Relaxed structures: R-3m Sr3P2O8(0001) on P4/nmm BiOCl(001)

3 cells of Sr3P2O8(0001) on 5 of BiOCl(001), with [1-210] along [110]; the film is strained by +2.6% and −1.2% in the plane and −0.1% along its normal. The learned potential PET-MAD placed the film on the substrate, for up to three pairs of terminations. DFT then relaxed up to 6 Å on each side of the interface, with the rest of the substrate held and the rest of the film rigid, and the same atoms of each slab alone.

The interface (30 Bi, 30 Cl, 102 O, 18 P and 27 Sr atoms), relaxed in r2SCAN+rVV10:
207
Lattice="3.8929 3.8929 0 -11.6787 7.7858 0 0 0 53.76" pbc="T T F"
Cl -5.84 3.897 6.573
Cl -1.947 3.897 6.573
Cl 1.946 3.897 6.573
Cl -9.733 7.79 6.573
Cl -5.84 7.79 6.573
Bi -0.005 1.946 7.949
Bi -7.791 5.839 7.949
Bi -3.898 5.839 7.949
Bi -0.005 5.839 7.949
Bi -7.791 9.732 7.949
O -0.001 0.004 9.203
O -1.948 1.949 9.201
O 1.945 1.949 9.201
O -3.894 3.897 9.203
O -0.001 3.897 9.203
O -5.841 5.842 9.201
O -1.948 5.842 9.201
O -7.787 7.79 9.203
O -3.894 7.79 9.203
O -5.841 9.735 9.201
Bi -5.841 3.897 10.451
Bi -1.949 3.897 10.451
Bi 1.944 3.897 10.451
Bi -9.734 7.79 10.451
Bi -5.841 7.79 10.451
Cl 0 1.946 11.791
Cl -7.786 5.839 11.791
Cl -3.893 5.839 11.791
Cl 0 5.839 11.791
Cl -7.786 9.732 11.791
Cl -5.839 3.893 13.966
Cl -1.946 3.893 13.966
Cl 1.947 3.893 13.966
Cl -9.732 7.786 13.966
Cl -5.839 7.786 13.966
Bi 0 1.946 15.296
Bi -7.786 5.839 15.296
Bi -3.893 5.839 15.296
Bi 0 5.839 15.296
Bi -7.786 9.732 15.296
O 0 0 16.554
O -1.946 1.946 16.554
O 1.947 1.946 16.554
O -3.893 3.893 16.554
O 0 3.893 16.554
O -5.839 5.839 16.554
O -1.946 5.839 16.554
O -7.786 7.786 16.554
O -3.893 7.786 16.554
O -5.839 9.732 16.554
Bi -5.839 3.893 17.812
Bi -1.946 3.893 17.812
Bi 1.947 3.893 17.812
Bi -9.732 7.786 17.812
Bi -5.839 7.786 17.812
Cl 0 1.946 19.142
Cl -7.786 5.839 19.142
Cl -3.893 5.839 19.142
Cl 0 5.839 19.142
Cl -7.786 9.732 19.142
Cl -5.839 3.893 21.317
Cl -1.946 3.893 21.317
Cl 1.947 3.893 21.317
Cl -9.732 7.786 21.317
Cl -5.839 7.786 21.317
Bi -0.008 1.942 22.654
Bi -3.894 5.84 22.655
Bi -0.012 5.828 22.653
Bi -7.777 5.852 22.655
Bi -7.782 9.737 22.654
O -1.964 1.924 23.905
O 1.944 1.946 23.903
O -3.905 3.883 23.902
O -0.025 3.875 23.907
O 3.89 3.892 23.914
O -1.958 5.826 23.911
O -5.829 5.855 23.911
O -7.764 7.804 23.91
O -3.88 7.797 23.903
O -5.826 9.755 23.907
Bi -1.96 3.889 25.142
Bi -5.828 7.791 25.142
Bi 1.949 3.885 25.165
Bi -9.74 7.797 25.167
Bi -1.947 7.784 25.178
Cl -0.025 1.869 26.526
Cl -3.886 5.842 26.52
Cl -0.075 5.794 26.51
Cl -7.713 5.886 26.505
Cl -7.774 9.806 26.532
Sr 3.851 3.895 29.339
Sr -1.364 5.18 29.354
Sr -6.487 6.523 29.354
O 1.825 1.981 29.617
O -3.309 3.339 29.613
O -4.675 8.457 29.61
O -5.736 3.983 29.654
O 1.216 4.413 29.665
O -9.178 7.002 29.669
O -0.582 2.661 29.809
O -3.953 5.747 29.843
O -7.075 9.134 29.815
P 0.86 3.014 30.23
P -4.335 4.306 30.236
P -5.633 9.495 30.23
O 0.05 0.062 31.64
Sr -2.27 2.135 31.646
O -1.311 5.177 31.644
O -6.516 6.462 31.647
Sr -8.77 8.617 31.646
Sr -3.451 7.457 31.652
O 1.01 3.02 31.765
O -4.35 4.135 31.767
O -5.48 9.486 31.764
P 3.885 3.897 33.172
P -1.328 5.171 33.178
P -6.498 6.491 33.18
O -8.177 10.259 33.635
O -1.048 1.023 33.68
O -1.712 3.754 33.667
O -6.871 5.081 33.702
O 0.082 5.549 33.694
O -2.364 6.197 33.679
O -5.08 6.879 33.662
O -7.524 7.525 33.682
O -10.283 8.163 33.712
Sr 0.854 3.012 34.2
Sr -4.336 4.31 34.2
Sr -5.634 9.501 34.2
Sr -2.16 2.136 35.755
Sr -3.458 7.327 35.755
Sr -8.648 8.624 35.755
O 0.374 1.39 36.309
O 2.486 3.491 36.304
O -0.273 4.135 36.271
O -2.704 4.789 36.304
O -5.463 5.433 36.271
O -7.895 6.086 36.304
O -0.924 6.581 36.309
O -6.115 7.879 36.309
O -6.761 10.623 36.271
P -1.291 5.162 36.816
P -6.481 6.46 36.816
P -7.779 11.65 36.816
O -2.198 2.168 38.183
O -3.495 7.359 38.183
O -8.686 8.657 38.183
Sr 0.863 3.011 38.264
Sr -4.328 4.309 38.264
O -1.267 5.137 38.346
O -6.458 6.434 38.346
Sr -5.625 9.499 38.264
O -7.755 11.625 38.346
P -2.175 2.15 39.712
P -3.473 7.34 39.712
P -8.663 8.638 39.712
O -0.761 2.521 40.224
O 1.346 4.627 40.225
O -3.845 5.925 40.225
O -9.035 7.222 40.225
O -2.058 7.712 40.224
O -7.249 9.009 40.224
O -3.19 3.182 40.253
O -4.488 8.372 40.253
O -9.678 9.67 40.253
Sr -1.309 5.175 40.774
Sr -6.499 6.473 40.774
Sr -7.797 11.663 40.774
Sr 0.868 3.001 42.329
Sr -4.323 4.299 42.329
Sr -5.62 9.489 42.329
O -1.123 1.098 42.843
O 0.329 5.645 42.843
O -2.421 6.288 42.843
O -4.861 6.942 42.843
O -7.611 7.586 42.843
O -10.052 8.24 42.843
O -1.77 3.542 42.858
O -6.96 4.839 42.858
O -8.258 10.03 42.858
P -2.151 2.127 43.353
P -3.448 7.317 43.353
P -8.639 8.615 43.353
O 0.774 3.063 44.746
O -4.417 4.36 44.746
O -5.714 9.551 44.746
O -2.163 2.113 44.886
Sr -1.235 5.134 44.883
Sr -6.425 6.432 44.883
O -3.461 7.304 44.886
O -8.652 8.601 44.886
Sr -7.723 11.622 44.883
P 0.863 3.007 46.285
P -4.328 4.305 46.285
P -5.625 9.496 46.285
O 0.508 1.591 46.793
O 2.289 3.365 46.762
O -2.902 4.663 46.762
O -8.093 5.961 46.762
O -0.79 6.782 46.793
O -5.981 8.079 46.793
O -0.128 4.015 46.897
O -5.319 5.312 46.897
O -6.617 10.503 46.897
Sr -2.137 2.118 47.181
Sr -3.435 7.309 47.181
Sr -8.625 8.606 47.181

The strained slab of R-3m Sr3P2O8(0001) alone (72 O, 18 P and 27 Sr atoms), relaxed in r2SCAN+rVV10:
117
Lattice="3.8929 3.8929 0 -11.6787 7.7858 0 0 0 32" pbc="T T F"
Sr 3.862 3.899 7.083
Sr -1.329 5.197 7.083
Sr -6.521 6.494 7.083
O 1.816 1.967 7.358
O -3.375 3.265 7.358
O -4.672 8.456 7.358
O -0.58 2.681 7.501
O -5.771 3.979 7.501
O 1.244 4.408 7.459
O -3.946 5.706 7.459
O -9.14 7.003 7.458
O -7.069 9.166 7.503
P 0.855 3.003 7.973
P -4.335 4.301 7.973
P -5.634 9.491 7.973
O -0.001 0.013 9.375
Sr -2.239 2.172 9.386
O -1.3 5.203 9.375
O -6.49 6.501 9.374
Sr -3.537 7.362 9.386
Sr -8.73 8.658 9.386
O 0.952 2.952 9.51
O -4.24 4.25 9.51
O -5.536 9.441 9.51
P 3.873 3.888 10.909
P -1.317 5.186 10.909
P -6.507 6.484 10.909
O -1.054 1.018 11.415
O -1.695 3.767 11.398
O -6.885 5.065 11.398
O 0.093 5.566 11.422
O -2.352 6.209 11.416
O -5.097 6.864 11.423
O -7.542 7.507 11.415
O -10.288 8.161 11.423
O -8.184 10.255 11.398
Sr 0.851 3.012 11.936
Sr -4.339 4.31 11.936
Sr -5.637 9.5 11.936
Sr -2.163 2.136 13.491
Sr -3.461 7.326 13.491
Sr -8.651 8.624 13.491
O 0.371 1.39 14.045
O 2.483 3.491 14.04
O -0.276 4.135 14.007
O -2.707 4.789 14.04
O -5.466 5.432 14.007
O -7.898 6.086 14.04
O -0.927 6.581 14.045
O -6.117 7.878 14.045
O -6.764 10.623 14.007
P -1.294 5.162 14.552
P -6.484 6.459 14.552
P -7.782 11.65 14.552
O -2.201 2.168 15.919
O -3.498 7.359 15.919
O -8.689 8.656 15.919
Sr 0.86 3.01 16
Sr -4.331 4.308 16
Sr -5.628 9.499 16
O -1.27 5.136 16.082
O -6.461 6.434 16.082
O -7.758 11.625 16.082
P -2.178 2.15 17.448
P -3.476 7.34 17.448
P -8.666 8.638 17.448
O -0.764 2.521 17.96
O -3.193 3.181 17.989
O 1.343 4.627 17.961
O -3.848 5.925 17.961
O -9.038 7.222 17.961
O -2.061 7.712 17.96
O -4.491 8.372 17.989
O -7.252 9.009 17.96
O -9.681 9.669 17.989
Sr 3.879 3.877 18.51
Sr -1.311 5.175 18.51
Sr -6.502 6.472 18.51
Sr 0.865 3.001 20.065
Sr -4.326 4.298 20.065
Sr -5.623 9.489 20.065
O -1.126 1.098 20.579
O -1.773 3.542 20.594
O -6.963 4.839 20.594
O 0.326 5.644 20.579
O -2.423 6.288 20.579
O -4.864 6.942 20.579
O -7.614 7.586 20.579
O -10.055 8.239 20.579
O -8.261 10.03 20.594
P -2.154 2.126 21.089
P -3.451 7.317 21.089
P -8.642 8.614 21.089
O 0.771 3.062 22.482
O -4.42 4.36 22.482
O -5.717 9.55 22.482
O -2.166 2.113 22.622
Sr -1.238 5.134 22.62
Sr -6.428 6.431 22.62
O -3.464 7.303 22.622
O -8.655 8.601 22.622
Sr -7.726 11.622 22.62
P 0.86 3.007 24.021
P -4.331 4.305 24.021
P -5.628 9.495 24.021
O 0.505 1.591 24.529
O 2.286 3.365 24.498
O -2.905 4.663 24.498
O -8.095 5.96 24.498
O -0.793 6.782 24.529
O -5.984 8.079 24.529
O -0.131 4.014 24.633
O -5.322 5.312 24.633
O -6.62 10.503 24.633
Sr -2.14 2.118 24.918
Sr -3.438 7.308 24.918
Sr -8.628 8.606 24.918
